Relaxed crystal structures

TiTe2 (P-3m1), relaxed in rev-vdW-DF2:
{"group": "P-3m1", "cell": {"a": 3.75, "c": 6.537}, "sites": [["Ti", "1a", 0, 0, 0], ["Te", "2d", "1/3", "2/3", 0.2636]]}

Y2C (R-3m), relaxed in r2SCAN+D4:
{"group": "R-3m", "cell": {"a": 3.611, "c": 18.324}, "sites": [["Y", "6c", 0, 0, 0.2602], ["C", "3a", 0, 0, 0]]}
